Relaxed structures: I4/mcm Hf2Si(101) on I4/mcm Hf2Ge(101)

1 cell of Hf2Si(101) on 1 of Hf2Ge(101), with [11-1] along [1-1-1]; the film is strained by +1.1% and +0.6% in the plane and −0.2% along its normal. The learned potential PET-MAD placed the film on the substrate, for up to three pairs of terminations. DFT then relaxed up to 6 Å on each side of the interface, with the rest of the substrate held and the rest of the film rigid, and the same atoms of each slab alone.

The interface (6 Ge, 24 Hf and 6 Si atoms), relaxed in r2SCAN+rVV10:
36
Lattice="5.3415 0 0 1.2939 5.1824 0 0 0 35.84" pbc="T T F"
Hf 5.808 3.137 6.503
Ge 0.428 0.433 6.567
Hf 3.055 1.109 7.225
Hf 3.149 3.756 8.364
Ge 5.84 4.579 8.818
Hf 0.616 1.787 9.167
Hf 3.115 1.135 10.468
Ge 4.529 3.536 10.842
Hf 1.858 4.329 11.243
Hf 0.566 1.74 12.519
Ge 3.233 2.523 12.906
Hf 4.65 4.921 13.293
Hf 1.83 4.305 14.558
Ge 1.948 1.52 14.96
Hf 4.62 2.312 15.338
Hf 4.622 4.899 16.626
Ge 0.639 0.501 17.021
Hf 2.06 2.916 17.395
Hf 4.597 2.301 18.658
Si 5.993 4.682 19.06
Hf 2.053 0.291 19.422
Hf 2.068 2.917 20.678
Si 4.738 3.697 21.061
Hf 4.849 0.923 21.44
Hf 2.066 0.307 22.699
Si 3.469 2.71 23.079
Hf 6.141 3.483 23.453
Hf 4.864 0.929 24.706
Si 2.195 1.706 25.109
Hf 3.594 4.115 25.48
Hf 6.141 3.471 26.758
Si 0.914 0.702 27.102
Hf 3.59 1.49 27.54
Hf 3.66 4.169 28.679
Si 6.32 4.851 29.232
Hf 0.994 2.127 29.382

The slab of I4/mcm Hf2Ge(101) alone (6 Ge and 12 Hf atoms), relaxed in r2SCAN+rVV10:
18
Lattice="5.3415 0 0 1.2939 5.1824 0 0 0 24" pbc="T T F"
Hf 5.808 3.137 6.634
Ge 0.428 0.433 6.697
Hf 3.055 1.109 7.356
Hf 3.149 3.756 8.494
Ge 5.84 4.579 8.948
Hf 0.616 1.787 9.297
Hf 3.115 1.135 10.599
Ge 4.529 3.536 10.972
Hf 1.858 4.329 11.373
Hf 0.569 1.744 12.636
Ge 3.228 2.51 13.059
Hf 4.645 4.918 13.419
Hf 1.802 4.259 14.734
Ge 1.906 1.465 15.076
Hf 4.597 2.281 15.534
Hf 4.643 4.928 16.662
Ge 0.624 0.458 17.365
Hf 2.088 2.891 17.375

The strained slab of I4/mcm Hf2Si(101) alone (12 Hf and 6 Si atoms), relaxed in r2SCAN+rVV10:
18
Lattice="5.3415 0 0 1.2939 5.1824 0 0 0 24" pbc="T T F"
Hf 4.58 2.326 6.706
Si 6.014 4.734 6.871
Hf 2.049 0.266 7.406
Hf 2.099 2.938 8.54
Si 4.773 3.745 8.978
Hf 4.878 0.973 9.323
Hf 2.085 0.316 10.614
Si 3.483 2.732 10.978
Hf 6.149 3.489 11.368
Hf 4.878 0.938 12.611
Si 2.208 1.715 13.014
Hf 3.608 4.124 13.385
Hf 6.154 3.48 14.663
Si 0.927 0.711 15.006
Hf 3.604 1.5 15.445
Hf 3.674 4.178 16.584
Si 6.334 4.861 17.137
Hf 1.007 2.136 17.287
